Relaxed surfaces of Sr2FeTaO6 (C2/m)

Miller indices refer to the conventional cell with roughly a = 9.7 Å, b = 5.6 Å, c = 5.6 Å, beta = 125.5°. A slab's termination, or an adsorbate's site, needn't be the most stable one. Unless it was free, the lattice is the bulk crystal's, which may come from another functional.

A (11-1) slab (6 Fe, 36 O, 12 Sr and 6 Ta atoms), relaxed in r2SCAN+rVV10 with the first 20 atoms held:
60
Lattice="5.5941 0 0 -0.0648 11.1862 0 0 0 25.5379" pbc="T T F"
O 1.25 1.518 11.667
O 1.218 7.111 11.667
O 4.065 1.22 11.875
Fe 2.798 2.781 11.873
O 1.531 4.341 11.87
Ta -0.015 5.577 11.873
O 4.032 6.813 11.875
Fe 2.765 8.374 11.873
O 1.498 9.934 11.87
Ta -0.048 11.17 11.873
O 4.346 4.043 12.079
O 4.313 9.637 12.079
O 0.174 0.129 13.841
Sr 2.78 5.574 13.845
O 0.141 5.723 13.841
Sr 2.748 11.167 13.845
O 2.658 2.619 13.871
Sr 0.019 2.767 13.867
O 2.625 8.212 13.871
Sr -0.013 8.361 13.867
O 4.165 4.179 7.731
O 4.132 9.771 7.731
O 4.188 1.408 7.953
Ta 2.822 2.818 8.006
O 1.396 4.161 7.952
Fe 5.559 5.57 7.983
O 4.156 7.001 7.953
Ta 2.79 8.411 8.006
O 1.364 9.755 7.952
Fe 5.526 11.163 7.983
O 1.425 1.402 8.053
O 1.392 6.996 8.053
Sr 2.795 0.017 9.772
Sr 0.006 2.79 9.755
Sr 2.763 5.61 9.772
Sr -0.026 8.383 9.755
O 2.944 2.928 9.868
O 5.438 5.426 9.9
O 2.912 8.521 9.868
O 5.406 11.019 9.9
O 4.037 4.3 15.679
O 4.005 9.893 15.679
O 1.264 3.989 15.845
O 1.231 9.582 15.845
O 4.364 1.54 15.855
Ta 2.811 2.755 15.853
Fe 0.016 5.563 15.941
O 4.331 7.133 15.855
Ta 2.779 8.348 15.853
Fe -0.017 11.156 15.941
O 1.597 1.22 16.038
O 1.565 6.813 16.038
Sr 0.004 2.808 17.66
Sr 2.913 5.498 17.658
Sr -0.029 8.402 17.66
Sr 2.88 11.091 17.658
O 2.924 2.909 17.83
O 2.892 8.502 17.83
O 5.45 5.431 17.87
O 5.418 11.024 17.87

A (100) slab (6 Fe, 36 O, 12 Sr and 6 Ta atoms), relaxed in r2SCAN+rVV10 with the first 20 atoms held:
60
Lattice="5.5934 0 0 0 11.2524 0 0 0 25.4878" pbc="T T F"
O 1.407 1.423 11.644
O 4.186 1.423 11.644
O 1.407 7.049 11.644
O 4.186 7.049 11.644
Fe 0 0.004 11.857
Ta 2.797 2.817 11.857
Fe 0 5.63 11.857
Ta 2.797 8.443 11.857
O 1.407 4.21 12.071
O 4.186 4.21 12.071
O 1.407 9.837 12.071
O 4.186 9.837 12.071
O 0 0.296 13.844
O 2.797 2.525 13.814
Sr 0 2.832 13.833
Sr 2.797 5.615 13.826
O 0 5.922 13.844
O 2.797 8.151 13.814
Sr 0 8.459 13.833
Sr 2.797 11.241 13.826
O 1.386 4.239 7.778
O 4.207 4.239 7.778
O 1.386 9.866 7.778
O 4.207 9.866 7.778
Fe 2.797 2.844 7.982
Ta 0 5.572 8.002
Fe 2.797 8.47 7.982
Ta 0 11.198 8.002
O 1.379 1.387 8.059
O 4.215 1.387 8.059
O 1.379 7.013 8.059
O 4.215 7.013 8.059
Sr 2.797 0.03 9.757
Sr 0 2.773 9.751
Sr 2.797 5.656 9.757
Sr 0 8.399 9.751
O 2.797 3.08 9.891
O 0 5.369 9.86
O 2.797 8.707 9.891
O 0 10.996 9.86
O 1.386 4.243 15.649
O 4.208 4.243 15.649
O 1.386 9.87 15.649
O 4.208 9.87 15.649
Ta 0 0.026 15.818
Ta 0 5.653 15.818
Fe 2.797 2.812 15.907
Fe 2.797 8.438 15.907
O 1.388 1.4 15.994
O 4.205 1.4 15.994
O 1.388 7.026 15.994
O 4.205 7.026 15.994
Sr 0 2.889 17.589
Sr 2.797 5.531 17.591
Sr 0 8.515 17.589
Sr 2.797 11.157 17.591
O 2.797 3.047 17.825
O 0 5.406 17.785
O 2.797 8.673 17.825
O 0 11.032 17.785

A (001) slab (8 Fe, 48 O, 16 Sr and 8 Ta atoms), relaxed in r2SCAN+rVV10 with the first 42 atoms held:
80
Lattice="5.5941 0 0 -0.0014 9.6884 0 0 0 33.7195" pbc="T T F"
Fe 2.764 1.634 12.28
Fe 5.56 6.478 12.28
O 4.312 0.74 13.196
O 1.514 5.584 13.196
Sr 5.542 3.259 13.435
Sr 2.745 8.103 13.435
O 1.497 0.74 13.559
O 2.904 3.178 13.559
O 4.293 5.585 13.559
O 0.106 8.022 13.559
Ta 5.545 0.028 14.57
Ta 2.747 4.873 14.57
O 5.388 1.723 15.58
O 1.201 4.161 15.58
O 2.59 6.568 15.58
O 3.997 9.005 15.58
Sr 2.749 1.642 15.704
Sr 5.546 6.486 15.704
O 3.98 4.161 15.944
O 1.182 9.005 15.944
Fe 5.528 3.267 16.86
Fe 2.73 8.112 16.86
O 1.482 2.374 17.776
O 4.278 7.218 17.776
Sr 5.51 0.049 18.015
Sr 2.712 4.893 18.015
O 4.261 2.374 18.139
O 0.074 4.811 18.139
O 1.463 7.218 18.139
O 2.87 9.656 18.139
Ta 2.715 1.662 19.15
Ta 5.511 6.506 19.15
O 1.169 0.95 20.16
O 2.558 3.357 20.16
O 3.965 5.794 20.16
O 5.354 8.201 20.16
Sr 5.513 3.276 20.284
Sr 2.716 8.12 20.284
O 3.948 0.95 20.524
O 1.15 5.795 20.524
Fe 5.496 0.057 21.44
Fe 2.698 4.901 21.44
Fe 5.523 9.619 8.142
O 1.163 8.414 8.567
O 3.84 9.243 8.614
O 4.353 3.771 8.659
Sr 0.047 6.153 8.804
O 0.316 1.478 8.963
Sr 2.794 1.901 9.034
O 3.241 6.515 9.002
O 1.474 4.084 9.118
Ta 2.77 8.041 9.934
Ta 5.577 3.295 9.964
O 2.54 0.101 10.941
O 5.322 4.94 11.045
O 1.34 7.259 10.985
O 4.116 2.421 11.062
Sr 2.785 4.862 11.056
Sr 0.031 0.076 11.274
O 4.138 7.604 11.277
O 1.27 2.514 11.367
Sr 2.635 1.615 22.445
O 4.12 3.775 22.442
O 1.394 8.865 22.353
O 1.324 4.12 22.735
O 2.936 6.439 22.674
Sr 5.473 6.517 22.664
O 4.142 8.958 22.657
O 0.126 1.589 22.779
Ta 5.488 3.338 23.786
Ta 2.681 8.084 23.755
O 1.19 7.295 24.602
O 5.017 4.864 24.717
Sr 5.464 9.478 24.686
O 2.35 0.212 24.756
Sr 2.617 5.226 24.916
O 4.418 2.136 25.105
O 3.905 7.608 25.06
O 1.501 2.965 25.152
Fe 2.735 1.76 25.577

A (11-1) slab (10 Fe, 60 O, 20 Sr and 10 Ta atoms), relaxed in r2SCAN+rVV10 with the first 40 atoms held:
100
Lattice="5.5941 0 0 -0.0648 11.1862 0 0 0 33.4712" pbc="T T F"
O 0.174 0.129 13.841
Sr 2.78 5.574 13.845
O 0.141 5.723 13.841
Sr 2.748 11.167 13.845
O 2.658 2.619 13.871
Sr 0.019 2.767 13.867
O 2.625 8.212 13.871
Sr -0.013 8.361 13.867
O 4.048 4.298 15.633
O 4.015 9.892 15.633
O 4.361 1.529 15.836
Ta 2.815 2.765 15.839
O 1.269 4.001 15.842
Fe 0.001 5.561 15.839
O 4.328 7.122 15.836
Ta 2.782 8.358 15.839
O 1.236 9.594 15.842
Fe -0.031 11.154 15.839
O 1.582 1.231 16.045
O 1.549 6.824 16.045
Sr 0.016 2.762 17.812
O 2.971 2.91 17.807
O 5.456 5.4 17.838
Sr 2.817 5.548 17.833
Sr -0.016 8.355 17.812
O 2.939 8.503 17.807
O 5.423 10.993 17.838
Sr 2.785 11.141 17.833
O 1.284 1.486 19.6
O 1.251 7.079 19.6
O 4.099 1.188 19.809
Fe 2.832 2.749 19.806
O 1.564 4.309 19.803
Ta 0.018 5.545 19.806
O 4.066 6.781 19.809
Fe 2.799 8.342 19.806
O 1.532 9.902 19.803
Ta -0.014 11.138 19.806
O 4.379 4.012 20.012
O 4.347 9.605 20.012
O 4.162 4.187 7.745
O 4.129 9.78 7.745
O 4.186 1.416 7.967
Ta 2.819 2.827 8.025
O 1.393 4.171 7.967
Fe 5.555 5.578 7.993
O 4.153 7.009 7.967
Ta 2.787 8.42 8.025
O 1.361 9.764 7.967
Fe 5.522 11.171 7.993
O 1.421 1.411 8.067
O 1.388 7.004 8.067
Sr 2.792 0.025 9.782
Sr 0.002 2.798 9.764
Sr 2.759 5.618 9.782
Sr -0.03 8.391 9.764
O 2.944 2.934 9.885
O 5.433 5.428 9.912
O 2.912 8.527 9.885
O 5.401 11.021 9.912
O 1.246 1.525 11.659
O 1.214 7.118 11.659
O 4.063 1.222 11.88
Fe 2.795 2.782 11.912
O 1.531 4.342 11.873
Ta -0.017 5.58 11.878
O 4.03 6.815 11.88
Fe 2.763 8.375 11.912
O 1.499 9.935 11.873
Ta -0.05 11.173 11.878
O 4.34 4.049 12.089
O 4.308 9.642 12.089
Sr 2.815 5.536 21.746
Sr 2.783 11.129 21.746
O 0.194 0.093 21.767
O 2.71 2.598 21.806
Sr 0.06 2.728 21.761
O 0.162 5.686 21.767
O 2.677 8.191 21.806
Sr 0.027 8.321 21.761
O 4.058 4.286 23.612
O 4.026 9.879 23.612
O 4.416 1.526 23.784
Ta 2.851 2.725 23.784
O 1.286 3.943 23.764
O 4.384 7.119 23.784
Ta 2.818 8.318 23.784
O 1.254 9.536 23.764
Fe 0.053 5.53 23.872
Fe 0.02 11.123 23.872
O 1.65 1.175 23.953
O 1.617 6.768 23.953
Sr 0.048 2.776 25.588
Sr 2.95 5.469 25.588
Sr 0.015 8.369 25.588
Sr 2.918 11.062 25.588
O 2.951 2.876 25.761
O 5.495 5.404 25.799
O 2.918 8.469 25.761
O 5.463 10.997 25.799

A (111) slab (12 Fe, 72 O, 24 Sr and 12 Ta atoms), relaxed in r2SCAN+rVV10 with the first 48 atoms held:
120
Lattice="5.5941 0 0 -0.0676 15.8667 0 0 0 31.9099" pbc="T T F"
O 1.202 0.036 12.996
O 4.279 3.799 13.024
O 1.169 7.969 12.996
O 4.246 11.733 13.024
O 3.981 0.246 13.293
O 1.464 4.009 13.321
O 3.948 8.179 13.293
O 1.431 11.943 13.321
O 5.356 5.979 14.403
O 5.322 13.912 14.403
Fe 5.529 0.045 14.557
Sr 2.714 2.039 14.562
Ta 5.512 4.012 14.557
Sr 2.717 5.984 14.552
Fe 5.496 7.978 14.557
Sr 2.68 9.972 14.562
Ta 5.479 11.945 14.557
Sr 2.683 13.917 14.552
O 0.075 2.044 14.71
O 0.041 9.978 14.71
O 3.966 4.014 15.793
O 1.449 7.777 15.82
O 3.932 11.947 15.793
O 1.415 15.711 15.82
O 4.262 0.054 16.117
O 1.151 4.224 16.09
O 4.228 7.987 16.117
O 1.118 12.157 16.09
O 2.559 2.023 17.2
O 2.525 9.957 17.2
Sr 5.515 2.029 17.348
Sr 5.481 9.962 17.348
Ta 2.716 0.056 17.353
Fe 2.699 4.023 17.353
Sr 5.478 6.017 17.358
Ta 2.682 7.989 17.353
Fe 2.665 11.956 17.353
Sr 5.444 13.95 17.358
O 2.839 6.022 17.506
O 2.805 13.955 17.506
O 1.17 0.058 18.589
O 4.247 3.822 18.617
O 1.136 7.992 18.589
O 4.213 11.755 18.617
O 3.949 0.268 18.886
O 1.432 4.032 18.914
O 3.915 8.202 18.886
O 1.398 11.965 18.914
O 3.862 0.075 7.92
O 3.828 8.008 7.92
O 1.631 3.994 7.96
O 1.597 11.928 7.96
Sr 2.767 1.962 8.928
O 5.457 5.937 8.892
Sr 2.795 6.028 8.858
Sr 2.733 9.895 8.928
O 5.423 13.87 8.892
Sr 2.761 13.961 8.858
Fe 5.31 0.038 8.983
O 5.575 2.056 9.047
Fe 5.276 7.971 8.983
O 5.542 9.99 9.048
Ta 0.161 4.02 9.089
Ta 0.127 11.954 9.089
O 3.898 4.007 10.039
O 3.864 11.94 10.039
O 1.548 7.847 10.135
O 1.514 15.78 10.135
O 4.367 0.029 10.655
O 1.076 4.118 10.686
O 4.333 7.962 10.655
O 1.042 12.052 10.686
O 2.622 2.007 11.617
O 2.588 9.94 11.617
Ta 2.721 0.037 11.737
Fe 2.804 3.992 11.737
Ta 2.687 7.971 11.737
Fe 2.77 11.925 11.737
Sr 5.545 1.978 11.795
Sr 5.496 6.03 11.81
Sr 5.511 9.911 11.795
Sr 5.463 13.964 11.81
O 2.835 5.996 11.877
O 2.801 13.93 11.877
O 5.36 6.005 20.032
O 5.326 13.938 20.033
Sr 2.684 2.09 20.115
Sr 2.698 5.971 20.1
Sr 2.65 10.023 20.115
Sr 2.665 13.904 20.1
Fe 5.425 0.076 20.173
Ta 5.507 4.03 20.172
Fe 5.391 8.009 20.173
Ta 5.474 11.964 20.173
O 0.013 2.061 20.293
O -0.021 9.994 20.293
O 1.525 7.883 21.224
O 1.491 15.816 21.224
O 3.862 4.039 21.255
O 3.828 11.972 21.255
O 1.053 4.154 21.775
O 1.019 12.087 21.775
O 4.331 0.061 21.871
O 4.297 7.994 21.871
Ta 2.474 0.047 22.821
Ta 2.44 7.981 22.821
O 2.653 2.011 22.862
Fe 2.919 4.03 22.927
O 2.619 9.945 22.862
Fe 2.885 11.964 22.927
Sr 5.462 2.106 22.982
O 2.738 6.064 23.018
Sr 5.428 10.039 22.982
O 2.704 13.997 23.018
Sr 5.4 5.973 23.052
Sr 5.366 13.907 23.052
O 1.003 0.073 23.95
O 0.969 8.007 23.95
O 4.367 3.993 23.99
O 4.333 11.926 23.99

A (31-1) slab (12 Fe, 72 O, 24 Sr and 12 Ta atoms), relaxed in r2SCAN+rVV10 with the first 48 atoms held:
120
Lattice="9.6884 0 0 -3.2674 9.16 0 0 0 31.9008" pbc="T T F"
O 7.163 3.231 13.013
O 2.318 3.595 12.998
O 0.685 7.811 13.013
O 5.529 8.175 12.998
O 5.739 0.845 13.309
O 0.895 1.208 13.294
O -0.739 5.425 13.309
O 4.105 5.788 13.294
O 4.756 3.221 14.403
O -1.722 7.801 14.403
Sr 3.221 1.075 14.542
Sr 6.431 5.655 14.542
Ta 6.451 2.21 14.552
Sr -0.007 3.344 14.562
Fe 3.212 4.5 14.552
Ta -0.027 6.79 14.552
Sr 3.204 7.924 14.562
Fe 6.423 9.08 14.552
O 8.146 1.198 14.701
O 1.668 5.778 14.701
O 2.319 3.211 15.81
O 7.163 3.575 15.795
O 5.529 7.791 15.81
O 0.685 8.155 15.795
O 0.895 0.824 16.106
O 5.739 1.188 16.091
O 4.106 5.404 16.106
O -0.738 5.768 16.091
O -0.088 3.201 17.2
O 3.123 7.781 17.2
Sr 8.065 1.055 17.339
Ta 1.607 2.19 17.349
Fe 8.057 4.48 17.349
Sr 1.587 5.635 17.339
Ta 4.818 6.77 17.349
Fe 1.579 9.06 17.349
Sr 4.838 3.324 17.359
Sr -1.64 7.904 17.359
O 3.302 1.178 17.498
O 6.513 5.758 17.498
O 7.164 3.191 18.607
O 2.319 3.555 18.592
O 0.686 7.771 18.607
O 5.53 8.135 18.592
O 5.74 0.804 18.903
O 0.896 1.168 18.888
O -0.738 5.384 18.903
O 4.106 5.748 18.888
O 0.947 1.343 7.912
O 4.158 5.923 7.912
O 5.501 0.829 7.959
O -0.977 5.409 7.959
Sr 3.146 1.104 8.856
Sr -0.023 3.312 8.922
O 4.829 3.336 8.892
Sr 6.357 5.684 8.856
O -1.649 7.916 8.892
Sr 3.188 7.892 8.922
Fe 0.14 0.139 8.975
O 8.056 1.174 9.033
Fe 3.351 4.719 8.974
O 1.578 5.754 9.033
Ta 6.303 2.065 9.084
Ta -0.175 6.645 9.084
O 7.298 3.633 10.032
O 0.82 8.213 10.032
O 2.287 3.189 10.133
O 5.497 7.769 10.133
O 0.766 0.855 10.643
O 3.977 5.435 10.643
O 5.775 1.323 10.687
O -0.703 5.903 10.687
O -0.075 3.28 11.618
O 3.136 7.86 11.618
Ta 1.615 2.259 11.729
Fe 8.018 4.464 11.734
Ta 4.826 6.839 11.729
Fe 1.54 9.044 11.734
Sr 8.099 1.095 11.783
Sr 4.797 3.406 11.814
Sr 1.621 5.675 11.783
Sr -1.681 7.986 11.815
O 3.274 1.181 11.865
O 6.485 5.761 11.865
O 4.784 3.218 20.036
O -1.694 7.798 20.036
Sr 3.262 0.994 20.086
Sr -0.041 3.304 20.118
Sr 6.472 5.573 20.086
Sr 3.17 7.884 20.118
Ta 6.443 2.14 20.172
Fe 3.251 4.515 20.167
Ta -0.034 6.72 20.172
Fe -3.227 9.095 20.167
O 8.133 1.12 20.283
O 1.655 5.7 20.283
O 2.284 3.076 21.214
O 5.494 7.656 21.214
O 7.292 3.544 21.258
O 0.814 8.124 21.258
O 5.772 1.21 21.768
O -0.706 5.79 21.768
O 0.76 0.767 21.869
O 3.971 5.347 21.869
Ta 1.755 2.334 22.817
Ta 4.966 6.914 22.817
O 0.003 3.225 22.867
Fe 7.918 4.26 22.927
O 3.213 7.805 22.867
Fe 1.44 8.84 22.926
O 3.23 1.063 23.009
Sr 8.081 1.088 22.979
Sr 4.912 3.296 23.045
O 6.44 5.643 23.009
Sr 1.604 5.668 22.979
Sr -1.566 7.876 23.045
O 2.557 3.571 23.941
O 5.768 8.151 23.941
O 7.111 3.056 23.989
O 0.633 7.636 23.989

A (100) slab (10 Fe, 60 O, 20 Sr and 10 Ta atoms), relaxed in r2SCAN+rVV10 with the first 40 atoms held:
100
Lattice="5.5934 0 0 0 11.2524 0 0 0 33.3755" pbc="T T F"
O 0 0.296 13.844
O 2.797 2.525 13.814
Sr 0 2.832 13.833
Sr 2.797 5.615 13.826
O 0 5.922 13.844
O 2.797 8.151 13.814
Sr 0 8.459 13.833
Sr 2.797 11.241 13.826
O 1.389 4.237 15.588
O 4.204 4.237 15.588
O 1.389 9.863 15.588
O 4.204 9.863 15.588
Ta 0 0.004 15.801
Fe 2.797 2.818 15.801
Ta 0 5.631 15.801
Fe 2.797 8.444 15.801
O 1.389 1.398 16.014
O 4.204 1.398 16.014
O 1.389 7.024 16.014
O 4.204 7.024 16.014
Sr 2.797 0.02 17.776
Sr 0 2.803 17.769
O 2.797 3.11 17.788
O 0 5.339 17.758
Sr 2.797 5.646 17.776
Sr 0 8.429 17.769
O 2.797 8.736 17.788
O 0 10.965 17.758
O 1.407 1.425 19.531
O 4.186 1.425 19.531
O 1.407 7.051 19.531
O 4.186 7.051 19.531
Fe 0 0.005 19.745
Ta 2.797 2.818 19.745
Fe 0 5.632 19.745
Ta 2.797 8.445 19.745
O 1.407 4.212 19.958
O 4.186 4.212 19.958
O 1.407 9.838 19.958
O 4.186 9.838 19.958
O 1.387 4.24 7.798
O 4.207 4.24 7.798
O 1.387 9.866 7.798
O 4.207 9.866 7.798
Fe 2.797 2.842 7.991
Ta 0 5.575 8.022
Fe 2.797 8.468 7.991
Ta 0 11.201 8.021
O 1.379 1.388 8.068
O 4.214 1.388 8.068
O 1.379 7.015 8.068
O 4.214 7.015 8.068
Sr 2.797 0.023 9.767
Sr 0 2.778 9.761
Sr 2.797 5.649 9.767
Sr 0 8.405 9.761
O 2.797 3.074 9.903
O 0 5.378 9.877
O 2.797 8.7 9.903
O 0 11.004 9.877
O 1.406 1.422 11.65
O 4.188 1.422 11.65
O 1.406 7.048 11.65
O 4.188 7.048 11.65
Fe 0 0.013 11.897
Ta 2.797 2.811 11.862
Fe 0 5.639 11.897
Ta 2.797 8.437 11.862
O 1.407 4.211 12.071
O 4.186 4.211 12.071
O 1.407 9.837 12.071
O 4.186 9.837 12.071
O 0 0.272 21.732
O 2.797 2.544 21.694
Sr 0 2.832 21.687
Sr 2.797 5.624 21.682
O 0 5.899 21.732
O 2.797 8.17 21.694
Sr 0 8.458 21.688
Sr 2.797 11.25 21.682
O 1.386 4.24 23.531
O 4.207 4.24 23.531
O 1.386 9.866 23.531
O 4.207 9.866 23.531
Ta 0 0.021 23.704
Ta 0 5.647 23.704
Fe 2.797 2.812 23.792
Fe 2.797 8.438 23.792
O 1.388 1.397 23.87
O 4.205 1.397 23.87
O 1.388 7.023 23.87
O 4.205 7.023 23.87
Sr 0 2.884 25.466
Sr 2.797 5.529 25.468
Sr 0 8.51 25.466
Sr 2.797 11.155 25.468
O 2.797 3.044 25.708
O 0 5.405 25.669
O 2.797 8.67 25.708
O 0 11.031 25.669
